Relaxed structures from a DFT study of the reaction N-AlEt2* + H → N-AlEt* + C2H6 (ligand's removal by a hydrogen atom; following N-H* + AlEt3 → N-AlEt2* + C2H6; the grafted Al is bonded to one N and one NH2 of the surface) on AlN(10-10), with one NH2 on each top Al and one H on each top N

They can include metastable forms and reference structures, such as a clean host or a free molecule. Learned potentials proposed many of the starting structures, and made any amorphous part.

A slab (Al49C2H40N60, net moment 1 μB), relaxed in r2SCAN+rVV10 with the first 72 atoms held:
151
Lattice="10.556 0 0 -4.6852 8.7729 0 0 0 30" pbc="T T F"
H 1.182 0.505 6
H 3.92 1.971 6
H 6.657 3.428 6
H -1.161 4.895 6
H 1.577 6.352 6
H 4.315 7.818 6
H 2.739 0.37 6.476
H 5.476 1.83 6.475
H 8.215 3.294 6.476
H 0.396 4.754 6.476
H 3.135 6.218 6.476
H 5.872 7.679 6.476
N 1.778 0.233 6.77
N 4.515 1.695 6.77
N 7.253 3.156 6.77
N -0.566 4.62 6.77
N 2.173 6.081 6.771
N 4.91 7.544 6.77
H 8.093 1.277 7.665
H 0.274 2.738 7.665
H 3.012 4.201 7.665
H 5.75 5.662 7.665
H -2.068 7.125 7.665
H 0.67 8.586 7.665
Al 1.391 0.721 8.49
Al 4.128 2.183 8.49
Al 6.866 3.645 8.49
Al -0.952 5.107 8.49
Al 1.786 6.569 8.49
Al 4.524 8.031 8.49
N 8.298 0.921 8.608
N 0.48 2.384 8.607
N 3.218 3.846 8.607
N 5.956 5.308 8.607
N -1.863 6.77 8.607
N 0.875 8.232 8.607
N 3.023 0.95 9.423
N 5.761 2.412 9.423
N -2.057 3.875 9.423
N 0.681 5.337 9.423
N 3.418 6.799 9.423
N -4.4 8.261 9.423
Al 6.633 0.752 9.457
Al 9.371 2.214 9.457
Al 1.553 3.676 9.457
Al 4.29 5.138 9.457
Al 7.028 6.6 9.457
Al -0.79 8.062 9.457
Al 0.003 0.001 11.213
N 6.924 0.212 11.232
Al 2.741 1.463 11.213
N -0.894 1.674 11.232
Al 5.479 2.925 11.213
N 1.844 3.136 11.232
Al -2.339 4.387 11.213
N 4.581 4.598 11.232
Al 0.398 5.849 11.213
N -3.237 6.06 11.232
Al 3.136 7.311 11.213
N -0.499 7.522 11.232
Al 5.278 0.001 12.131
N 1.648 0.214 12.116
Al 8.016 1.463 12.131
N 4.386 1.676 12.116
Al 0.198 2.925 12.131
N 7.124 3.138 12.116
Al 2.936 4.387 12.131
N -0.694 4.6 12.116
Al 5.673 5.849 12.131
N 2.043 6.062 12.116
Al -2.145 7.311 12.131
N 4.781 7.524 12.116
Al 1.369 0.731 13.905
N 8.295 0.944 13.917
Al 4.108 2.193 13.903
N 0.476 2.407 13.921
Al 6.847 3.659 13.905
N 3.213 3.869 13.92
Al -0.967 5.12 13.91
N 5.95 5.331 13.921
Al 1.766 6.579 13.911
N -1.867 6.79 13.917
Al 4.499 8.041 13.908
N 0.872 8.253 13.92
Al 6.654 0.729 14.816
N 3.018 0.94 14.797
Al -1.172 2.195 14.818
N 5.756 2.403 14.798
Al 1.566 3.66 14.822
N -2.061 3.871 14.804
Al 4.302 5.122 14.821
N 0.676 5.333 14.82
Al -3.511 6.582 14.821
N 3.408 6.795 14.819
Al -0.775 8.033 14.817
N 6.144 8.252 14.8
Al 10.541 0.025 16.572
N 6.933 0.209 16.611
Al 2.721 1.489 16.568
N 9.647 1.673 16.607
Al 5.457 2.953 16.567
N 1.841 3.147 16.61
Al -2.348 4.418 16.577
N 4.579 4.611 16.61
Al 0.427 5.86 16.619
N -3.223 6.073 16.612
Al 3.103 7.303 16.612
N -0.49 7.508 16.607
N 1.653 0.194 17.399
N 4.396 1.648 17.407
N 7.121 3.135 17.407
N -0.684 4.566 17.434
N 4.789 7.507 17.435
Al 8.009 1.472 17.533
Al 0.213 2.884 17.54
Al 2.941 4.386 17.541
Al 5.7 5.827 17.534
N 2.049 6.063 17.548
Al -2.128 7.319 17.545
Al 0.595 8.765 17.475
H 1.433 0.599 18.325
H 4.158 2.022 18.339
H 6.893 3.504 18.342
H -0.801 4.842 18.414
H 4.666 7.783 18.41
N 0.525 2.25 19.217
N 3.348 3.751 19.215
N 6.075 5.305 19.248
N 8.05 1.192 19.34
N -1.856 7.067 19.327
N 0.913 8.271 19.261
Al 1.724 6.501 19.4
H 6.262 0.184 19.645
H 4.284 3.955 19.551
H 6.989 5.627 19.557
H -0.255 2.058 19.829
H 1.313 2.554 19.769
H -1.177 6.468 19.785
H 0.036 8.297 19.777
H 8.569 0.492 19.851
H 7.959 1.999 19.944
H 2.721 3.874 19.999
H 5.43 5.505 20.002
H -2.475 7.453 20.026
H 4.091 7.227 20.318
C 3.189 6.757 20.742
H 3.533 5.778 21.092
H 2.445 8.595 21.681
C 2.717 7.573 21.955
H 1.832 7.122 22.412
H 3.481 7.644 22.735
